Relaxed structures from a DFT study of O on N's site next to interstitial O in Si3N4 (P63/m)

They can include metastable forms, forms that only their symmetry keeps from distorting, and reference structures, such as a clean host or a free molecule. Many lattices were held, and may come from another functional. Learned potentials proposed many of the starting structures, and made any amorphous part.

A supercell with the defect (47 N, 2 O and 36 Si atoms, charge -1), relaxed in r2SCAN:
85
Lattice="3.8027 -6.5865 -5.8122 3.8027 6.5865 -5.8122 7.6055 0 5.8122" pbc="T T T"
O 7.629 0.361 -10.886
N 9.898 -0.114 -9.457
N 6.204 -1.98 -9.448
N 6.541 2.195 -9.402
Si 10.001 -1.131 -8.07
Si 5.389 -1.525 -7.991
Si 7.372 2.709 -7.985
Si 7.834 -2.64 -6.552
N 9.984 -0.209 -6.581
N 6.244 -1.959 -6.55
Si 5.186 1.13 -6.525
Si 9.804 1.517 -6.548
N 6.582 2.181 -6.523
N 5.399 -4.373 -5.089
Si 3.648 -4.262 -5.081
N 3.79 -2.321 -5.068
N 11.408 -2.199 -5.102
N 8.63 -2.148 -5.091
Si 5.35 -1.611 -5.083
Si 12.994 -1.491 -5.088
Si 10.043 -1.141 -5.106
N 5.203 0.159 -5.084
N 12.659 0.215 -5.085
N 8.973 1.908 -5.082
Si 7.413 2.658 -5.085
O 7.76 4.263 -5.081
N 4.758 4.402 -5.091
Si 5.172 6.08 -5.085
Si 6.077 -4.963 -3.606
N 7.675 -4.358 -3.605
Si 7.832 -2.638 -3.629
N 6.239 -1.961 -3.616
N 2.386 -0.235 -3.611
N 10 -0.217 -3.626
Si 5.186 1.131 -3.646
Si 12.762 1.155 -3.622
Si 9.812 1.502 -3.628
N 3.799 2.167 -3.647
N 6.582 2.179 -3.644
N 11.387 2.203 -3.612
Si 3.977 3.88 -3.64
N 10.03 4.624 -3.626
N 5.185 -4.531 -2.17
Si 11.196 -3.905 -2.176
N 8.623 -2.155 -2.169
N 11.405 -2.194 -2.184
Si 5.389 -1.52 -2.172
Si 10.034 -1.157 -2.166
N 5.222 0.207 -2.179
N 12.8 0.197 -2.173
N 8.971 1.951 -2.174
Si 7.391 2.678 -2.189
N 4.811 4.416 -2.214
N 7.581 4.399 -2.237
Si 9.174 5.065 -2.187
N 3.784 -2.161 -2.111
Si 2.388 -1.133 -2.111
N 10.351 -4.407 -0.765
Si 2.28 1.615 -0.755
N 3.874 2.225 -0.763
Si 8.956 -5.432 -0.733
N 7.586 -4.38 -0.735
Si 7.817 -2.669 -0.718
N 6.237 -1.954 -0.723
N 10.011 -0.236 -0.698
N 2.284 -0.119 -0.718
Si 5.211 1.149 -0.729
Si 9.811 1.481 -0.719
N 6.609 2.17 -0.727
N 11.401 2.167 -0.721
Si 11.578 3.879 -0.727
N 9.994 4.598 -0.737
N 8.604 -2.175 0.739
Si 5.399 -1.533 0.727
N 5.202 0.189 0.723
N 8.983 1.95 0.725
Si 7.412 2.673 0.724
Si 10.066 -1.236 0.754
Si 7.813 -2.672 2.191
Si 5.207 1.148 2.176
Si 9.809 1.489 2.177
N 6.615 2.156 2.172
N 5.18 0.198 3.624
N 9.006 2.034 3.617
N 8.604 -2.181 3.658

A supercell with the defect (47 N, 2 O and 36 Si atoms, charge -1), relaxed in HSE06:
85
Lattice="3.8027 -6.5865 -5.8122 3.8027 6.5865 -5.8122 7.6055 0 5.8122" pbc="T T T"
O 7.637 0.382 -10.886
N 9.895 -0.109 -9.454
N 6.204 -1.978 -9.448
N 6.54 2.192 -9.4
Si 10.001 -1.129 -8.069
Si 5.388 -1.527 -7.99
Si 7.37 2.711 -7.986
Si 7.835 -2.64 -6.551
N 6.243 -1.963 -6.55
N 9.986 -0.208 -6.581
Si 5.185 1.128 -6.523
Si 9.805 1.519 -6.547
N 6.582 2.179 -6.523
N 5.405 -4.37 -5.089
Si 3.651 -4.291 -5.081
N 3.789 -2.329 -5.069
N 11.408 -2.2 -5.104
N 8.631 -2.148 -5.091
Si 5.347 -1.619 -5.083
Si 12.992 -1.493 -5.089
Si 10.044 -1.14 -5.106
N 5.202 0.155 -5.082
N 12.663 0.214 -5.085
N 8.975 1.907 -5.081
Si 7.415 2.655 -5.086
O 7.764 4.258 -5.079
N 4.749 4.415 -5.09
Si 5.174 6.09 -5.085
Si 6.079 -4.958 -3.603
N 7.678 -4.357 -3.604
Si 7.834 -2.638 -3.628
N 6.238 -1.964 -3.616
N 2.388 -0.234 -3.612
N 10.001 -0.216 -3.627
Si 5.186 1.129 -3.646
Si 12.761 1.153 -3.619
Si 9.813 1.503 -3.626
N 3.801 2.168 -3.648
N 6.583 2.177 -3.645
N 11.387 2.203 -3.61
Si 3.976 3.882 -3.639
N 10.031 4.623 -3.627
N 5.185 -4.528 -2.168
Si 11.195 -3.905 -2.176
N 8.625 -2.154 -2.168
N 11.404 -2.195 -2.185
Si 5.389 -1.522 -2.173
Si 10.035 -1.156 -2.166
N 5.222 0.205 -2.178
N 12.797 0.195 -2.17
N 8.972 1.953 -2.173
Si 7.391 2.679 -2.191
N 4.81 4.418 -2.213
N 7.579 4.399 -2.239
Si 9.173 5.064 -2.189
N 3.783 -2.16 -2.109
Si 2.388 -1.131 -2.112
N 10.351 -4.412 -0.768
Si 2.283 1.62 -0.756
N 3.878 2.225 -0.765
Si 8.955 -5.433 -0.734
N 7.586 -4.38 -0.735
Si 7.819 -2.669 -0.718
N 6.238 -1.955 -0.724
N 10.012 -0.236 -0.699
N 2.28 -0.115 -0.72
Si 5.213 1.148 -0.728
Si 9.812 1.482 -0.718
N 6.611 2.169 -0.729
N 11.402 2.168 -0.719
Si 11.577 3.881 -0.728
N 9.993 4.599 -0.739
N 8.604 -2.174 0.74
Si 5.4 -1.536 0.727
N 5.204 0.187 0.724
N 8.984 1.952 0.725
Si 7.413 2.673 0.723
Si 10.071 -1.24 0.753
Si 7.815 -2.673 2.191
Si 5.208 1.147 2.176
Si 9.811 1.49 2.177
N 6.616 2.156 2.17
N 5.177 0.196 3.624
N 9.007 2.037 3.616
N 8.605 -2.18 3.658

A supercell with the defect (47 N, 2 O and 36 Si atoms, charge -1), relaxed in PBEsol:
85
Lattice="3.8027 -6.5865 -5.8122 3.8027 6.5865 -5.8122 7.6055 0 5.8122" pbc="T T T"
O 7.619 0.375 -10.885
N 9.909 -0.102 -9.458
N 6.221 -1.988 -9.449
N 6.522 2.2 -9.403
Si 10.015 -1.118 -8.069
Si 5.399 -1.54 -7.992
Si 7.354 2.711 -7.985
Si 7.854 -2.641 -6.551
N 6.257 -1.969 -6.551
N 9.987 -0.195 -6.581
Si 5.177 1.113 -6.523
Si 9.796 1.534 -6.547
N 6.567 2.177 -6.523
N 5.397 -4.351 -5.09
Si 3.636 -4.264 -5.081
N 3.786 -2.34 -5.069
N 11.415 -2.198 -5.102
N 8.649 -2.145 -5.091
Si 5.355 -1.64 -5.084
Si 13.007 -1.502 -5.088
Si 10.059 -1.125 -5.106
N 5.196 0.135 -5.084
N 12.648 0.203 -5.086
N 8.96 1.925 -5.082
Si 7.392 2.668 -5.085
O 7.731 4.282 -5.079
N 4.785 4.404 -5.091
Si 5.177 6.095 -5.085
Si 6.073 -4.947 -3.603
N 7.678 -4.357 -3.603
Si 7.851 -2.638 -3.629
N 6.25 -1.972 -3.615
N 2.396 -0.225 -3.612
N 10.004 -0.201 -3.626
Si 5.178 1.113 -3.647
Si 12.752 1.143 -3.622
Si 9.805 1.519 -3.628
N 3.802 2.165 -3.649
N 6.568 2.175 -3.643
N 11.386 2.204 -3.612
Si 3.999 3.876 -3.64
N 10.035 4.61 -3.628
N 5.174 -4.517 -2.171
Si 11.182 -3.902 -2.177
N 11.407 -2.193 -2.186
N 8.636 -2.148 -2.167
Si 5.395 -1.538 -2.172
Si 10.045 -1.142 -2.166
N 5.219 0.191 -2.178
N 12.796 0.183 -2.174
N 8.962 1.961 -2.172
Si 7.376 2.679 -2.188
N 4.83 4.417 -2.214
N 7.582 4.398 -2.235
Si 9.182 5.05 -2.186
N 3.783 -2.162 -2.109
Si 2.398 -1.121 -2.111
N 10.334 -4.404 -0.766
Si 2.276 1.631 -0.757
N 3.878 2.226 -0.765
Si 8.946 -5.443 -0.734
N 7.584 -4.379 -0.735
Si 7.831 -2.67 -0.718
N 6.241 -1.968 -0.72
N 10.022 -0.225 -0.695
N 2.293 -0.108 -0.717
Si 5.204 1.135 -0.728
Si 9.808 1.495 -0.718
N 6.598 2.166 -0.726
N 11.404 2.166 -0.72
Si 11.599 3.877 -0.727
N 10.009 4.588 -0.737
N 8.614 -2.165 0.739
Si 5.396 -1.547 0.728
N 5.2 0.176 0.724
N 8.977 1.96 0.725
Si 7.4 2.676 0.724
Si 10.08 -1.228 0.754
Si 7.828 -2.673 2.19
Si 5.199 1.135 2.176
Si 9.806 1.501 2.176
N 6.605 2.153 2.171
N 5.174 0.184 3.624
N 8.999 2.046 3.615
N 8.618 -2.176 3.656

A supercell with the defect (47 N, 2 O and 36 Si atoms, charge -1), relaxed in RPBE:
85
Lattice="3.8027 -6.5865 -5.8122 3.8027 6.5865 -5.8122 7.6055 0 5.8122" pbc="T T T"
O 7.615 0.353 -10.886
N 9.918 -0.108 -9.461
N 6.22 -1.989 -9.45
N 6.522 2.202 -9.404
Si 10.013 -1.12 -8.069
Si 5.399 -1.537 -7.993
Si 7.356 2.709 -7.986
Si 7.851 -2.639 -6.552
N 6.258 -1.961 -6.551
N 9.981 -0.197 -6.581
Si 5.18 1.115 -6.525
Si 9.795 1.531 -6.548
N 6.571 2.174 -6.524
N 5.395 -4.352 -5.09
Si 3.636 -4.248 -5.081
N 3.787 -2.332 -5.069
N 11.413 -2.199 -5.102
N 8.644 -2.143 -5.091
Si 5.356 -1.632 -5.084
Si 13.005 -1.5 -5.088
Si 10.056 -1.127 -5.106
N 5.201 0.14 -5.084
N 12.64 0.205 -5.086
N 8.958 1.92 -5.082
Si 7.393 2.668 -5.085
O 7.726 4.286 -5.079
N 4.796 4.392 -5.091
Si 5.18 6.086 -5.085
Si 6.074 -4.954 -3.605
N 7.678 -4.357 -3.603
Si 7.847 -2.637 -3.629
N 6.25 -1.965 -3.616
N 2.391 -0.226 -3.612
N 9.998 -0.203 -3.627
Si 5.181 1.116 -3.647
Si 12.752 1.146 -3.623
Si 9.803 1.517 -3.628
N 3.801 2.163 -3.648
N 6.571 2.173 -3.643
N 11.384 2.207 -3.611
Si 3.998 3.876 -3.642
N 10.034 4.617 -3.627
N 5.173 -4.525 -2.173
Si 11.184 -3.904 -2.176
N 11.407 -2.193 -2.186
N 8.631 -2.144 -2.167
Si 5.395 -1.534 -2.172
Si 10.042 -1.143 -2.166
N 5.223 0.194 -2.178
N 12.802 0.186 -2.176
N 8.961 1.956 -2.172
Si 7.378 2.677 -2.188
N 4.826 4.42 -2.215
N 7.583 4.397 -2.233
Si 9.182 5.052 -2.184
N 3.784 -2.163 -2.111
Si 2.397 -1.122 -2.112
N 10.334 -4.4 -0.764
Si 2.277 1.624 -0.756
N 3.877 2.226 -0.765
Si 8.946 -5.44 -0.733
N 7.582 -4.378 -0.735
Si 7.827 -2.667 -0.717
N 6.24 -1.962 -0.72
N 10.017 -0.226 -0.696
N 2.303 -0.113 -0.714
Si 5.206 1.136 -0.727
Si 9.807 1.493 -0.719
N 6.602 2.162 -0.726
N 11.404 2.165 -0.722
Si 11.598 3.876 -0.726
N 10.008 4.588 -0.735
N 8.609 -2.161 0.739
Si 5.395 -1.544 0.729
N 5.201 0.179 0.725
N 8.976 1.954 0.726
Si 7.402 2.674 0.724
Si 10.075 -1.225 0.754
Si 7.825 -2.669 2.191
Si 5.202 1.136 2.177
Si 9.805 1.498 2.178
N 6.609 2.149 2.172
N 5.18 0.186 3.627
N 8.997 2.039 3.618
N 8.614 -2.173 3.657
